Relaxed surfaces of Tl2SiO5 (Pnnm)

Miller indices refer to the conventional cell with roughly a = 8.6 Å, b = 8.7 Å, c = 6.5 Å. A slab's termination, or an adsorbate's site, needn't be the most stable one. Unless it was free, the lattice is the bulk crystal's, which may come from another functional.

A (110) slab (40 O, 8 Si and 16 Tl atoms), relaxed in r2SCAN:
64
Lattice="6.5438 0 0 0 12.3595 0 0 0 26.9319" pbc="T T F"
Tl 3.272 0.649 6.452
O 0 2.304 7.208
O 1.392 0.031 7.904
O 5.151 0.031 7.904
Si 0 0.871 8.006
Tl 0 3.6 8.87
O 3.272 8.276 8.856
O 3.272 6.834 9.038
O 0 5.745 9.181
O 0 1.356 9.642
O 1.964 3.768 9.923
O 4.58 3.768 9.923
O 3.272 1.347 10.09
Tl 1.633 12.179 10.187
Tl 4.911 12.179 10.187
O 3.272 10.6 10.29
O 0 10.774 10.311
Si 3.272 8.968 10.388
Si 3.272 2.967 10.46
Tl 1.652 6.064 10.513
Tl 4.891 6.064 10.513
O 1.92 8.383 11.09
O 4.624 8.383 11.09
Tl 0 9.2 11.742
O 3.272 5.974 11.924
O 3.272 3.019 12.107
O 0 5.68 12.112
O 1.351 0.359 12.454
O 5.193 0.359 12.454
Tl 3.272 1.294 13.285
Si 0 12.257 13.282
O 0 10.617 13.429
O 0 7.879 13.503
Tl 3.272 4.843 13.647
Si 0 6.24 13.65
O 1.351 5.778 14.478
O 5.193 5.778 14.478
O 0 0.457 14.82
O 3.272 3.118 14.824
O 3.272 0.163 15.008
Tl 0 9.296 15.19
O 1.92 10.113 15.842
O 4.624 10.113 15.842
Tl 1.652 0.073 16.419
Tl 4.891 0.073 16.419
Si 3.272 3.17 16.471
Si 3.272 9.528 16.544
O 0 7.723 16.621
O 3.272 7.897 16.641
Tl 1.633 6.318 16.745
Tl 4.911 6.318 16.745
O 3.272 4.79 16.842
O 1.964 2.369 17.009
O 4.58 2.369 17.009
O 0 4.781 17.289
O 0 0.392 17.751
O 3.272 11.663 17.894
Tl 0 2.537 18.062
O 3.272 10.221 18.076
Si 0 5.266 18.926
O 1.392 6.106 19.028
O 5.151 6.106 19.028
O 0 3.833 19.724
Tl 3.272 5.488 20.48

A (110) slab (40 O, 8 Si and 16 Tl atoms), relaxed in r2SCAN with the first 24 atoms held:
64
Lattice="6.5438 0 0 0 12.3595 0 0 0 28.2399" pbc="T T F"
O 3.272 4.722 11.407
O 1.929 2.341 11.454
O 4.615 2.341 11.454
Tl 0 3.045 12.367
O 0 11.972 12.479
O 3.272 12.249 12.493
O 3.272 9.172 12.76
O 1.343 6.592 13.38
O 5.201 6.592 13.38
O 0 1.717 14.034
Si 0 0.068 14.079
Tl 3.272 7.504 14.085
O 0 4.437 14.206
Si 0 6.086 14.16
Tl 3.272 11.009 14.155
O 1.343 11.922 14.86
O 5.201 11.922 14.86
O 3.272 9.341 15.48
O 3.272 6.265 15.747
O 0 6.541 15.761
Tl 0 3.109 15.872
O 3.272 1.432 16.833
O 1.929 3.814 16.786
O 4.615 3.814 16.786
O 1.32 0.78 7.403
O 5.224 0.78 7.403
Tl 3.272 1.29 8.011
O 0 10.827 8.003
Si 0 0.132 8.083
O 3.272 3.103 9.238
Tl 0 9.404 9.479
O 3.272 12.228 9.635
O 0 0.458 9.737
O 0 7.404 10.137
O 1.886 9.879 10.632
O 4.658 9.879 10.632
O 3.272 7.558 10.682
Si 3.272 3.102 10.846
Tl 1.682 12.343 11.028
Tl 4.862 12.343 11.028
O 0 4.756 11.055
Tl 1.595 6.188 11.102
Tl 4.949 6.188 11.102
Si 3.272 9.194 11.106
Si 3.272 9.32 17.134
Tl 1.595 12.326 17.138
Tl 4.949 12.326 17.138
O 0 1.398 17.185
Tl 1.682 6.171 17.212
Tl 4.862 6.171 17.212
Si 3.272 3.052 17.393
O 1.886 8.634 17.608
O 4.658 8.634 17.608
O 3.272 10.956 17.558
O 0 11.11 18.102
O 0 5.696 18.503
O 3.272 6.286 18.605
Tl 0 9.11 18.761
O 3.272 3.051 19.002
Tl 3.272 4.864 20.229
Si 0 6.022 20.157
O 0 7.686 20.237
O 1.32 5.375 20.837
O 5.224 5.375 20.837

A (101) slab (40 O, 8 Si and 16 Tl atoms), relaxed in r2SCAN:
64
Lattice="8.7455 0 0 0 10.913 0 0 0 24.1366" pbc="T T F"
O 7.289 4.859 7.219
O 5.83 10.315 7.219
O 7.551 1.437 7.319
O 5.567 6.893 7.319
Tl 8.456 3.188 7.936
Tl 4.662 8.645 7.936
Si 6.693 0.348 8.184
Si 6.425 5.805 8.184
O 1.178 4.652 8.581
O 3.195 10.109 8.581
O 5.264 4.855 8.94
Tl 3.192 5.037 8.865
O 7.854 10.312 8.94
Tl 1.18 10.493 8.865
O 5.753 0.972 9.402
O 7.366 6.429 9.402
O 1.454 1.649 9.46
O 2.919 7.106 9.46
O 7.71 3.299 10.026
O 5.408 8.755 10.026
O 3.522 3.202 10.149
O 0.851 8.659 10.149
Tl 5.657 2.999 10.29
Tl 7.461 8.456 10.29
Tl 0.066 4.981 10.603
Tl 4.307 10.438 10.603
Si 2.311 2.24 10.705
Si 2.061 7.696 10.705
O 3.09 1.032 11.553
O 1.282 6.488 11.553
O 1.371 3.178 11.652
O 3.002 8.634 11.652
O 5.744 3.137 12.484
O 7.374 8.594 12.484
O 7.463 5.283 12.584
O 5.655 10.74 12.584
Si 6.684 4.075 13.432
Si 6.434 9.532 13.432
Tl 4.439 1.334 13.534
Tl 8.68 6.79 13.534
Tl 1.285 3.316 13.847
Tl 3.088 8.772 13.847
O 7.895 3.113 13.987
O 5.223 8.569 13.987
O 3.337 3.017 14.11
O 1.036 8.473 14.11
O 5.827 4.666 14.676
O 1.38 5.343 14.734
O 7.291 10.122 14.676
O 2.993 10.799 14.734
O 0.891 1.46 15.196
O 3.481 6.916 15.196
Tl 7.565 1.278 15.272
Tl 5.553 6.735 15.272
O 5.551 1.663 15.556
O 7.568 7.119 15.556
Si 2.052 0.51 15.953
Si 2.32 5.967 15.953
Tl 4.084 3.127 16.201
Tl 0.289 8.583 16.201
O 3.178 4.878 16.818
O 1.195 10.335 16.818
O 2.916 1.456 16.917
O 1.457 6.913 16.917

A (010) slab (40 O, 8 Si and 16 Tl atoms), relaxed in r2SCAN:
64
Lattice="6.5438 0 0 0 8.7334 0 0 0 33.8326" pbc="T T F"
O 1.294 2.303 7.336
O 5.25 2.303 7.336
Tl 3.272 2.437 7.772
Si 0 2.348 8.365
O 0 3.78 9.223
O 3.272 4.027 9.179
O 0 1.116 9.379
Tl 1.66 4.27 10.64
Tl 4.884 4.27 10.64
O 0 7.486 11.239
Tl 0 0.894 11.444
O 3.272 5.472 11.469
O 1.945 2.282 11.67
O 4.598 2.282 11.67
O 0 4.97 11.942
Si 0 6.548 12.537
Si 3.272 2.153 12.62
O 3.272 0.739 13.471
O 0 0.929 13.546
O 1.339 6.754 13.474
O 5.205 6.754 13.474
Tl 3.272 5.69 13.563
O 3.272 3.356 13.753
Tl 1.574 0.009 14.743
Tl 4.97 0.009 14.743
O 3.272 5.378 15.671
Tl 3.272 3.106 15.9
O 0 7.804 15.882
O 3.272 7.97 16.025
O 1.339 1.98 16.058
O 5.204 1.98 16.058
Si 3.272 6.532 16.853
Si 0 2.165 16.98
O 0 3.603 17.807
O 1.933 6.347 17.775
O 4.611 6.347 17.775
Tl 0 7.472 17.933
O 3.272 3.437 17.95
O 0 1.011 18.162
Tl 1.698 4.375 19.09
Tl 4.846 4.375 19.09
O 0 7.723 20.08
Tl 0 1.323 20.269
O 3.272 5.295 20.287
O 1.933 2.387 20.358
O 4.61 2.387 20.358
O 0 5.105 20.362
Si 0 6.52 21.213
Si 3.272 2.182 21.296
O 3.272 0.603 21.89
O 1.326 6.648 22.163
O 5.217 6.648 22.163
O 0 1.105 22.364
Tl 3.272 5.26 22.389
O 3.272 3.119 22.594
Tl 1.612 8.637 23.192
Tl 4.932 8.637 23.192
O 3.272 5.483 24.454
O 3.272 8.147 24.609
O 0 8.394 24.654
Si 3.272 6.714 25.468
Tl 0 6.803 26.061
O 1.978 6.67 26.497
O 4.565 6.67 26.497

A (100) slab (40 O, 8 Si and 16 Tl atoms), relaxed in r2SCAN:
64
Lattice="6.5438 0 0 0 8.7455 0 0 0 31.8669" pbc="T T F"
O 2.986 2.766 7.269
O 6.15 3.066 8.023
Tl 4.228 4.086 8.177
O 3.004 7.727 8.169
Tl 3.056 1.014 8.316
O 4.765 5.904 9.074
Si 6.353 2.25 9.404
O 2.271 5.434 9.379
Si 3.306 6.682 9.375
O 1.207 1.419 9.606
O 5.001 1.314 9.661
Tl 0.286 5.508 10.289
O 6.289 3.455 10.575
O 0.134 7.573 10.573
O 3.341 7.496 10.804
Tl 5.007 8.71 11.531
Tl 1.616 0.046 11.578
O 3.273 1.288 12.337
O 6.523 1.082 12.552
O 0.146 5.255 12.58
Tl 6.492 3.144 12.844
O 5.23 7.329 13.472
O 1.375 7.408 13.534
Si 0.055 6.462 13.701
Si 3.258 2.093 13.786
O 1.9 2.983 13.985
O 4.586 3.028 13.978
Tl 3.318 7.532 14.658
O 3.293 0.899 14.921
O 3.297 5.482 14.972
O 0.019 5.659 15.16
Tl 1.68 4.364 15.903
Tl 4.863 4.381 15.964
O 6.525 3.087 16.707
O 3.247 3.264 16.895
O 3.251 7.847 16.946
Tl 3.226 1.213 17.209
O 1.957 5.717 17.889
O 4.643 5.762 17.882
Si 3.286 6.652 18.081
Si 6.489 2.284 18.166
O 5.169 1.337 18.333
O 1.314 1.417 18.395
Tl 0.052 5.601 19.023
O 6.398 3.491 19.287
O 0.02 7.664 19.314
O 3.271 7.457 19.53
Tl 1.536 0.036 20.335
Tl 4.928 8.7 20.289
O 3.203 1.25 21.063
O 6.41 1.173 21.294
O 0.255 5.29 21.292
Tl 6.257 3.237 21.578
O 1.543 7.431 22.206
O 5.337 7.326 22.261
Si 3.238 2.063 22.492
O 4.273 3.312 22.488
Si 0.191 6.495 22.463
O 1.779 2.841 22.792
Tl 3.488 7.732 23.551
O 3.54 1.019 23.698
Tl 2.316 4.659 23.69
O 0.394 5.679 23.844
O 3.558 5.98 24.598
